Relaxed structures from a DFT study of one He atom in amorphous SiOCN with 11% H (modelled as Si40O40N18C10H14)

They can include metastable forms, forms that only their symmetry keeps from distorting, and reference structures, such as a clean host or a free molecule. Many lattices were held, and may come from another functional. Learned potentials proposed many of the starting structures, and made any amorphous part.

A cell of the film with one added He (10 C, 14 H, 1 He, 18 N, 40 O and 40 Si atoms), relaxed in r2SCAN+rVV10:
123
Lattice="11.5815 -0.0167 -0.0418 -0.0167 11.3919 0.1708 -0.0417 0.1703 11.4235" pbc="T T T"
Si 0.795 3.096 0.283
Si 3.9 7.576 0.258
Si 6.071 5.606 0.416
O 5.455 7.095 0.436
Si 3.994 10.446 0.638
N 6.754 2.418 0.722
O 5.368 11.361 0.741
Si 5.264 1.573 0.938
N 1.975 2.105 1.037
Si 11.043 5.586 0.988
O 0.922 6.276 1.002
N 11.366 3.898 1.336
N 2.99 4.662 1.689
N 3.078 7.475 1.764
O 8.831 3.616 1.94
Si 7.226 3.53 2.014
N 6.42 5.068 1.992
Si 2.087 6.101 2.165
Si 2.856 2.974 2.287
N 10.292 6.415 2.276
H 9.273 6.461 2.288
N 3.684 10.137 2.288
H 6.18 8.209 2.396
H 11.24 1.152 2.612
Si 10.297 3.273 2.555
C 4.394 1.791 2.713
Si 3.795 8.497 2.9
Si 3.635 0.086 3.236
N 10.554 1.684 3.154
C 5.513 7.838 3.188
Si 5.993 6.002 3.401
O 6.912 2.967 3.49
O 1.942 3.173 3.624
O 10.445 4.281 3.815
Si 10.937 5.841 3.769
O 2.146 0.382 3.885
C 1.289 5.965 3.9
O 4.885 5.006 4.12
H 5.919 8.295 4.101
Si 5.72 2.172 4.242
H 7.901 7.179 4.33
N 2.848 8.468 4.293
O 6.415 0.741 4.575
H 8.103 5.432 4.574
C 7.379 6.252 4.585
Si 10.235 0.923 4.67
O 4.313 10.746 4.73
Si 1.709 4.312 4.782
O 8.931 11.325 4.856
O 10.197 6.487 5.046
Si 1.784 7.38 5.043
O -0.017 0.16 5.248
Si 1.584 0.129 5.403
Si 3.488 9.547 5.441
H 11.043 3.6 5.561
O 0.455 8.152 5.588
O 3.045 4.301 5.709
Si 4.624 4.544 5.673
Si 7.491 11.362 5.66
N 5.45 2.966 5.833
O 9.808 1.948 5.85
N 7.181 9.708 5.893
C 0.435 3.845 6.006
H 6.193 9.458 5.987
Si 10.729 7.466 6.237
O 2.165 10.122 6.163
Si 6.792 6.242 6.341
O 4.563 8.729 6.322
H 0.851 2.904 6.4
O 2.587 6.984 6.428
O 2.197 1.109 6.559
N 5.086 5.983 6.595
O 9.616 8.592 6.559
O 7.381 4.813 6.808
Si 4.067 7.312 7.05
Si 8.1 8.861 7.06
C 7.479 0.852 7.191
Si 9.211 1.705 7.344
O 7.302 7.459 7.286
Si 5.945 2.086 7.369
Si 0.29 4.787 7.567
C 11.069 6.422 7.703
O 4.559 1.324 7.792
O 8.965 3.178 7.877
Si 2.997 0.851 7.99
O 1.832 4.93 8.07
Si 7.775 4.183 8.215
H 10.088 6.262 8.165
O 10.482 1.186 8.33
O 8.203 9.731 8.445
H 0.097 6.979 8.481
He 0.292 9.828 8.501
O 11.355 3.657 8.641
N 4.079 7.967 8.627
O 3.194 10.688 8.672
O 3.894 3.851 8.792
Si 7.226 11.007 8.83
C 6.505 3.096 9.025
O 8.514 5.395 8.996
O 5.739 10.313 9.034
Si 2.296 3.753 9.064
C 1.938 1.885 9.171
Si 0.023 2.127 9.165
H 3.676 7.327 9.315
Si 4.278 9.581 9.258
Si 4.982 3.512 9.945
H 8.975 0.422 10.142
C 7.88 0.525 10.211
Si 7.509 2.354 10.537
Si 8.785 5.081 10.549
O 11.391 2.248 10.746
O 8.748 3.445 10.685
N 1.877 4.216 10.677
O 3.038 6.623 10.839
Si 2.683 1.652 10.955
N 4.295 2.261 10.966
N 4.882 4.833 11.008
O 10.148 5.792 11.034
N 4.025 9.292 10.984
O 7.51 5.783 11.215
H 7.568 11.359 11.279
Si 3.181 5.076 11.405
O 2.736 11.466 11.425

A cell of the film with one added He (10 C, 14 H, 1 He, 18 N, 40 O and 40 Si atoms), relaxed in r2SCAN+rVV10:
123
Lattice="11.5815 -0.0167 -0.0418 -0.0167 11.3919 0.1708 -0.0417 0.1703 11.4235" pbc="T T T"
Si 0.8 3.091 0.333
Si 3.907 7.573 0.307
Si 6.077 5.601 0.468
O 5.461 7.09 0.485
Si 4 10.443 0.689
N 6.759 2.414 0.771
O 5.373 11.359 0.791
Si 5.268 1.57 0.988
Si 11.049 5.584 1.035
O 0.928 6.272 1.049
N 1.978 2.099 1.087
N 11.37 3.896 1.384
N 2.994 4.658 1.738
N 3.083 7.472 1.813
O 8.835 3.611 1.988
N 6.421 5.061 2.044
Si 7.23 3.525 2.065
Si 2.092 6.097 2.214
Si 2.858 2.969 2.337
N 10.297 6.414 2.322
H 9.278 6.456 2.334
N 3.69 10.134 2.338
H 6.184 8.204 2.448
He 11.441 10.182 2.451
Si 10.302 3.272 2.603
H 11.244 1.149 2.662
C 4.398 1.789 2.764
Si 3.799 8.493 2.95
N 10.562 1.685 3.204
C 5.516 7.833 3.239
Si 3.639 0.083 3.286
O 6.917 2.961 3.541
Si 5.994 5.997 3.451
O 1.943 3.169 3.673
Si 10.94 5.841 3.816
O 2.148 0.379 3.932
O 10.447 4.281 3.862
C 1.292 5.962 3.949
O 4.886 5.001 4.17
H 5.922 8.289 4.152
Si 5.723 2.17 4.292
N 2.85 8.465 4.343
H 7.903 7.172 4.379
O 6.415 0.738 4.627
H 8.106 5.426 4.623
C 7.381 6.245 4.634
Si 10.239 0.926 4.719
Si 1.711 4.308 4.831
O 4.313 10.743 4.782
O 8.934 11.329 4.902
O 10.198 6.484 5.093
Si 1.787 7.377 5.092
O -0.013 0.164 5.299
Si 1.587 0.129 5.45
Si 3.487 9.544 5.491
H 11.044 3.6 5.609
O 0.457 8.147 5.636
Si 4.625 4.541 5.723
Si 7.495 11.362 5.708
O 3.046 4.295 5.76
O 9.81 1.951 5.9
N 5.453 2.964 5.883
N 7.186 9.709 5.939
H 6.198 9.459 6.03
C 0.436 3.843 6.054
O 2.163 10.119 6.211
Si 10.731 7.463 6.285
H 0.851 2.9 6.448
Si 6.794 6.238 6.388
O 4.564 8.727 6.372
O 2.589 6.98 6.476
O 2.205 1.107 6.606
N 5.087 5.98 6.644
O 9.619 8.588 6.608
O 7.383 4.811 6.859
Si 4.069 7.309 7.099
Si 8.102 8.859 7.106
C 7.483 0.851 7.24
O 7.301 7.46 7.328
Si 9.215 1.705 7.393
Si 5.948 2.083 7.419
Si 0.293 4.784 7.617
O 4.565 1.319 7.843
C 11.073 6.42 7.752
O 8.969 3.177 7.928
Si 3.002 0.848 8.039
O 1.835 4.926 8.12
H 10.096 6.264 8.222
Si 7.778 4.181 8.267
O 10.486 1.183 8.378
H 0.108 6.98 8.523
O 8.205 9.728 8.492
O 11.359 3.653 8.691
N 4.082 7.964 8.676
O 3.196 10.684 8.721
O 3.898 3.848 8.842
Si 7.229 11.004 8.878
O 8.512 5.394 9.05
C 6.509 3.092 9.075
Si 2.3 3.749 9.114
O 5.742 10.311 9.082
C 1.942 1.882 9.22
Si 0.028 2.123 9.215
Si 4.281 9.577 9.307
H 3.681 7.323 9.364
Si 4.987 3.509 9.995
H 8.978 0.418 10.191
C 7.883 0.521 10.259
Si 7.513 2.35 10.586
Si 8.791 5.076 10.601
O 8.754 3.44 10.734
N 1.883 4.211 10.727
O 11.396 2.242 10.796
O 3.045 6.619 10.889
Si 2.687 1.648 11.005
N 4.299 2.257 11.016
N 4.03 9.289 11.034
N 4.888 4.829 11.058
O 10.155 5.787 11.08
O 7.52 5.774 11.277
H 7.57 11.356 11.327
Si 3.187 5.071 11.455
O 2.741 11.462 11.475
